Relaxed structures from a DFT study of GeH4 adsorbed on bare monoclinic ZrO2(-111)

They can include metastable forms and reference structures, such as a clean host or a free molecule. Learned potentials proposed many of the starting structures, and made any amorphous part.

A slab (GeH4O72Zr36), relaxed in r2SCAN+rVV10 with the first 36 atoms held:
113
Lattice="11.9703 0 0 -4.9808 11.1149 0 0 0 26" pbc="T T F"
O 8.003 3.232 5
O 2.352 6.937 5
O -3.298 10.642 5
O 10.682 0.442 5.446
O 5.032 4.147 5.446
O -0.619 7.852 5.446
O 4.436 0.532 5.537
O -1.214 4.237 5.537
O 5.106 7.942 5.537
O 8.232 0.659 5.926
Zr 9.528 2.347 5.899
O 2.582 4.364 5.926
Zr 3.877 6.052 5.899
O -3.069 8.069 5.926
Zr -1.773 9.757 5.899
O 1.8 2.027 6.142
O 8.12 5.732 6.142
O 2.47 9.437 6.142
Zr 3.832 2.599 6.155
Zr -1.819 6.304 6.155
Zr 4.501 10.009 6.155
Zr 6.307 0.128 6.431
Zr 0.589 0.353 6.428
Zr 0.657 3.833 6.431
Zr 6.909 4.058 6.428
Zr 6.976 7.538 6.431
Zr 1.258 7.763 6.428
O 5.876 2.143 6.948
O 0.226 5.848 6.948
O 6.546 9.553 6.948
O -0.562 2.257 7.149
O 5.758 5.962 7.149
O 0.108 9.667 7.149
O 8.593 3.098 7.498
O 2.943 6.803 7.498
O -2.708 10.508 7.498
O 3.776 2.96 8.138
O -1.875 6.665 8.136
O 4.446 10.367 8.139
O 6.695 0.216 8.51
O 1.044 3.92 8.511
O 7.363 7.626 8.51
O 0.242 0.304 8.738
O 6.561 4.008 8.738
O 0.91 7.713 8.739
Zr 5.541 2.069 9.049
Zr 6.212 9.478 9.049
Zr -0.11 5.775 9.053
O 4.247 0.474 9.189
O -1.4 4.176 9.197
O 4.919 7.883 9.201
Zr -0.277 2.292 9.288
Zr 6.043 5.997 9.289
Zr 0.391 9.702 9.289
Zr 8.618 3.61 9.517
Zr 2.967 7.311 9.519
Zr -2.682 11.022 9.517
O 9.74 1.722 9.605
O 4.093 5.426 9.607
O -1.557 9.134 9.616
Zr 8.45 0.128 9.755
Zr 2.798 3.833 9.758
Zr -2.849 7.535 9.758
O 1.779 1.895 10.072
O 8.099 5.598 10.069
O 2.45 9.302 10.069
O 7.296 1.979 10.297
O 1.65 5.683 10.296
O -4.003 9.39 10.297
O 4.562 2.936 10.672
O -1.103 6.631 10.664
O 5.235 10.352 10.67
O -0.254 2.804 11.31
O 6.074 6.517 11.307
O 0.43 10.255 11.3
O 8.904 3.642 11.654
O 3.265 7.347 11.663
O -2.396 11.06 11.657
O 8.118 0.055 11.858
O 2.462 3.765 11.862
O -3.185 7.466 11.864
Zr 1.434 1.849 12.38
Zr 7.685 2.068 12.376
Zr 7.756 5.548 12.376
Zr 2.037 5.778 12.383
Zr 2.106 9.256 12.362
Zr -3.615 9.484 12.374
O 0.874 7.593 12.543
O 0.222 0.174 12.665
Zr 4.512 3.306 12.652
O 6.543 3.875 12.65
Zr -1.146 7.015 12.657
Zr 5.18 10.712 12.652
O 5.769 1.54 12.915
Zr -1.19 3.556 12.904
O 0.109 5.25 12.883
Zr 5.14 7.26 12.906
O 6.432 8.953 12.892
Zr -0.513 10.968 12.904
O 9.555 1.668 13.275
O 3.925 5.361 13.262
O -1.749 9.086 13.27
O 3.31 1.757 13.362
O -2.342 5.449 13.36
O 3.979 9.165 13.362
O 0.339 2.677 13.809
O 6.662 6.37 13.806
O 0.997 10.046 13.802
H 1.86 6.326 14.954
H -0.466 7.216 15.044
Ge 0.568 6.355 15.78
H 0.048 4.945 15.969
H 0.868 7.038 17.105

A slab (GeH4O72Zr36), relaxed in r2SCAN+rVV10 with the first 36 atoms held:
113
Lattice="11.9703 0 0 -4.9808 11.1149 0 0 0 26" pbc="T T F"
O 8.003 3.232 5
O 2.352 6.937 5
O -3.298 10.642 5
O 10.682 0.442 5.446
O 5.032 4.147 5.446
O -0.619 7.852 5.446
O 4.436 0.532 5.537
O -1.214 4.237 5.537
O 5.106 7.942 5.537
O 8.232 0.659 5.926
Zr 9.528 2.347 5.899
O 2.582 4.364 5.926
Zr 3.877 6.052 5.899
O -3.069 8.069 5.926
Zr -1.773 9.757 5.899
O 1.8 2.027 6.142
O 8.12 5.732 6.142
O 2.47 9.437 6.142
Zr 3.832 2.599 6.155
Zr -1.819 6.304 6.155
Zr 4.501 10.009 6.155
Zr 6.307 0.128 6.431
Zr 0.589 0.353 6.428
Zr 0.657 3.833 6.431
Zr 6.909 4.058 6.428
Zr 6.976 7.538 6.431
Zr 1.258 7.763 6.428
O 5.876 2.143 6.948
O 0.226 5.848 6.948
O 6.546 9.553 6.948
O -0.562 2.257 7.149
O 5.758 5.962 7.149
O 0.108 9.667 7.149
O 8.593 3.098 7.498
O 2.943 6.803 7.498
O -2.708 10.508 7.498
O 3.774 2.957 8.14
O -1.875 6.659 8.139
O 4.446 10.367 8.138
O 6.692 0.216 8.511
O 1.045 3.92 8.512
O 7.363 7.625 8.51
O 0.242 0.303 8.739
O 6.561 4.008 8.738
O 0.91 7.711 8.738
Zr -0.108 5.771 9.049
Zr 6.211 9.478 9.049
Zr 5.538 2.071 9.054
O 4.249 0.471 9.204
O -1.399 4.178 9.203
O 4.919 7.884 9.199
Zr -0.277 2.292 9.289
Zr 6.042 5.995 9.289
Zr 0.391 9.701 9.288
Zr 8.618 3.609 9.518
Zr 2.967 7.316 9.516
Zr -2.684 11.017 9.518
O 9.741 1.722 9.605
O 4.09 5.428 9.608
O -1.562 9.13 9.602
Zr 8.449 0.127 9.755
Zr 2.805 3.828 9.767
Zr -2.852 7.535 9.757
O 1.778 1.893 10.076
O 8.098 5.596 10.071
O 2.447 9.305 10.065
O 7.299 1.979 10.295
O 1.647 5.681 10.299
O -4.006 9.386 10.297
O 4.563 2.939 10.675
O -1.086 6.646 10.671
O 5.233 10.351 10.67
O -0.254 2.804 11.312
O 6.068 6.516 11.308
O 0.413 10.204 11.31
O 8.905 3.643 11.658
O 3.246 7.358 11.653
O -2.402 11.045 11.653
O 8.113 0.053 11.857
O 2.47 3.758 11.875
O -3.187 7.461 11.859
Zr 1.431 1.839 12.377
Zr 7.683 2.067 12.373
Zr 7.749 5.548 12.377
Zr 2.03 5.779 12.374
Zr 2.101 9.254 12.377
Zr -3.619 9.475 12.376
O 6.539 3.873 12.641
O 0.219 0.169 12.662
Zr 4.51 3.293 12.679
Zr -1.144 7.004 12.653
O 0.887 7.579 12.667
Zr 5.177 10.711 12.652
O 5.758 1.533 12.879
Zr -1.187 3.553 12.91
O 0.107 5.243 12.892
Zr 5.129 7.262 12.904
O 6.429 8.95 12.894
Zr -0.521 10.957 12.907
O 9.552 1.663 13.274
O 3.896 5.4 13.272
O -1.75 9.072 13.276
O 3.303 1.728 13.358
O -2.345 5.457 13.364
O 3.977 9.164 13.362
O 0.339 2.666 13.81
O 6.648 6.364 13.807
O 1.006 10.076 13.807
H 5.042 3.418 15.001
H 2.635 3.844 15.507
Ge 4.046 3.943 16.055
H 4.442 5.369 16.384
H 4.217 3.029 17.26

A slab (GeH4O72Zr36), relaxed in r2SCAN+rVV10 with the first 36 atoms held:
113
Lattice="11.9703 0 0 -4.9808 11.1149 0 0 0 26" pbc="T T F"
O 8.003 3.232 5
O 2.352 6.937 5
O -3.298 10.642 5
O 10.682 0.442 5.446
O 5.032 4.147 5.446
O -0.619 7.852 5.446
O 4.436 0.532 5.537
O -1.214 4.237 5.537
O 5.106 7.942 5.537
O 8.232 0.659 5.926
Zr 9.528 2.347 5.899
O 2.582 4.364 5.926
Zr 3.877 6.052 5.899
O -3.069 8.069 5.926
Zr -1.773 9.757 5.899
O 1.8 2.027 6.142
O 8.12 5.732 6.142
O 2.47 9.437 6.142
Zr 3.832 2.599 6.155
Zr -1.819 6.304 6.155
Zr 4.501 10.009 6.155
Zr 6.307 0.128 6.431
Zr 0.589 0.353 6.428
Zr 0.657 3.833 6.431
Zr 6.909 4.058 6.428
Zr 6.976 7.538 6.431
Zr 1.258 7.763 6.428
O 5.876 2.143 6.948
O 0.226 5.848 6.948
O 6.546 9.553 6.948
O -0.562 2.257 7.149
O 5.758 5.962 7.149
O 0.108 9.667 7.149
O 8.593 3.098 7.498
O 2.943 6.803 7.498
O -2.708 10.508 7.498
O 3.776 2.96 8.138
O -1.875 6.665 8.136
O 4.446 10.367 8.138
O 6.695 0.216 8.51
O 1.044 3.92 8.511
O 7.363 7.626 8.51
O 0.242 0.304 8.738
O 6.561 4.008 8.738
O 0.91 7.713 8.739
Zr 5.541 2.069 9.049
Zr 6.212 9.478 9.049
Zr -0.11 5.775 9.053
O 4.247 0.474 9.189
O -1.4 4.176 9.197
O 4.919 7.883 9.201
Zr -0.277 2.292 9.288
Zr 6.043 5.997 9.289
Zr 0.392 9.702 9.289
Zr 8.618 3.61 9.517
Zr 2.967 7.311 9.519
Zr -2.682 11.022 9.517
O 9.74 1.722 9.605
O 4.093 5.426 9.607
O -1.557 9.134 9.616
Zr 8.45 0.128 9.756
Zr 2.798 3.833 9.759
Zr -2.849 7.535 9.758
O 1.779 1.895 10.072
O 8.099 5.598 10.069
O 2.45 9.302 10.069
O 7.296 1.979 10.297
O 1.65 5.683 10.296
O -4.003 9.39 10.297
O 4.562 2.936 10.672
O -1.104 6.631 10.664
O 5.235 10.352 10.67
O -0.253 2.804 11.31
O 6.075 6.517 11.308
O 0.43 10.256 11.3
O 8.904 3.642 11.654
O 3.266 7.347 11.663
O -2.396 11.06 11.657
O 8.119 0.055 11.858
O 2.461 3.765 11.862
O -3.184 7.466 11.864
Zr 1.434 1.849 12.38
Zr 7.686 2.068 12.377
Zr 7.757 5.548 12.376
Zr 2.038 5.778 12.383
Zr 2.106 9.255 12.361
Zr -3.615 9.484 12.374
O 0.874 7.593 12.539
O 0.222 0.174 12.665
Zr 4.513 3.306 12.653
O 6.543 3.875 12.65
Zr -1.146 7.015 12.656
Zr 5.18 10.712 12.652
O 5.769 1.541 12.916
Zr -1.19 3.556 12.904
O 0.11 5.251 12.883
Zr 5.14 7.26 12.906
O 6.432 8.953 12.892
Zr -0.513 10.968 12.904
O 9.555 1.668 13.275
O 3.926 5.361 13.262
O -1.749 9.085 13.27
O 3.311 1.757 13.362
O -2.342 5.449 13.36
O 3.979 9.164 13.362
O 0.338 2.677 13.809
O 6.663 6.37 13.807
O 0.997 10.045 13.802
H 1.872 6.337 14.938
H -0.459 7.215 15.041
Ge 0.585 6.364 15.773
H 0.074 4.952 15.972
H 0.891 7.056 17.092

A slab (GeH4O72Zr36), relaxed in r2SCAN+rVV10 with the first 36 atoms held:
113
Lattice="11.9703 0 0 -4.9808 11.1149 0 0 0 26" pbc="T T F"
O 8.003 3.232 5
O 2.352 6.937 5
O -3.298 10.642 5
O 10.682 0.442 5.446
O 5.032 4.147 5.446
O -0.619 7.852 5.446
O 4.436 0.532 5.537
O -1.214 4.237 5.537
O 5.106 7.942 5.537
O 8.232 0.659 5.926
Zr 9.528 2.347 5.899
O 2.582 4.364 5.926
Zr 3.877 6.052 5.899
O -3.069 8.069 5.926
Zr -1.773 9.757 5.899
O 1.8 2.027 6.142
O 8.12 5.732 6.142
O 2.47 9.437 6.142
Zr 3.832 2.599 6.155
Zr -1.819 6.304 6.155
Zr 4.501 10.009 6.155
Zr 6.307 0.128 6.431
Zr 0.589 0.353 6.428
Zr 0.657 3.833 6.431
Zr 6.909 4.058 6.428
Zr 6.976 7.538 6.431
Zr 1.258 7.763 6.428
O 5.876 2.143 6.948
O 0.226 5.848 6.948
O 6.546 9.553 6.948
O -0.562 2.257 7.149
O 5.758 5.962 7.149
O 0.108 9.667 7.149
O 8.593 3.098 7.498
O 2.943 6.803 7.498
O -2.708 10.508 7.498
O 3.775 2.957 8.139
O -1.877 6.659 8.138
O 4.444 10.361 8.139
O 6.693 0.214 8.51
O 1.042 3.92 8.512
O 7.362 7.625 8.511
O 0.241 0.301 8.738
O 6.561 4.007 8.738
O 0.911 7.712 8.737
Zr 5.54 2.068 9.049
Zr 6.212 9.476 9.05
Zr -0.11 5.775 9.054
O 4.25 0.473 9.2
O -1.398 4.176 9.213
O 4.921 7.882 9.21
Zr -0.277 2.288 9.289
Zr 6.043 5.995 9.289
Zr 0.39 9.7 9.288
Zr 8.617 3.607 9.517
Zr 2.966 7.309 9.519
Zr -2.684 11.02 9.517
O 9.736 1.719 9.595
O 4.091 5.425 9.604
O -1.562 9.134 9.603
Zr 8.45 0.126 9.756
Zr 2.797 3.832 9.76
Zr -2.849 7.535 9.76
O 1.78 1.893 10.071
O 8.1 5.596 10.072
O 2.448 9.298 10.072
O 7.295 1.977 10.297
O 1.65 5.684 10.297
O -4.004 9.387 10.3
O 4.563 2.942 10.67
O -1.092 6.655 10.664
O 5.238 10.357 10.671
O -0.266 2.762 11.314
O 6.069 6.502 11.311
O 0.416 10.219 11.307
O 8.901 3.637 11.656
O 3.251 7.343 11.665
O -2.403 11.054 11.658
O 8.114 0.048 11.857
O 2.458 3.757 11.862
O -3.185 7.459 11.867
Zr 1.429 1.841 12.384
Zr 7.683 2.062 12.377
Zr 7.752 5.542 12.38
Zr 2.033 5.771 12.39
Zr 2.103 9.251 12.366
Zr -3.616 9.478 12.379
O 0.883 7.58 12.635
O 0.224 0.164 12.691
Zr 4.51 3.298 12.652
O 6.543 3.868 12.665
Zr -1.148 6.998 12.661
Zr 5.179 10.706 12.654
O 0.09 5.226 12.806
O 5.761 1.533 12.893
Zr -1.194 3.548 12.901
Zr 5.136 7.253 12.906
O 6.425 8.943 12.88
Zr -0.52 10.961 12.905
O 9.548 1.656 13.278
O 3.926 5.354 13.259
O -1.751 9.083 13.277
O 3.309 1.749 13.364
O -2.346 5.444 13.368
O 3.974 9.16 13.366
O 0.339 2.683 13.81
O 6.659 6.369 13.809
O 1.004 10.066 13.804
H 1.832 6.087 14.947
H -0.507 6.931 15.117
Ge 0.872 6.944 15.785
H 1.393 8.36 15.877
H 0.73 6.273 17.142
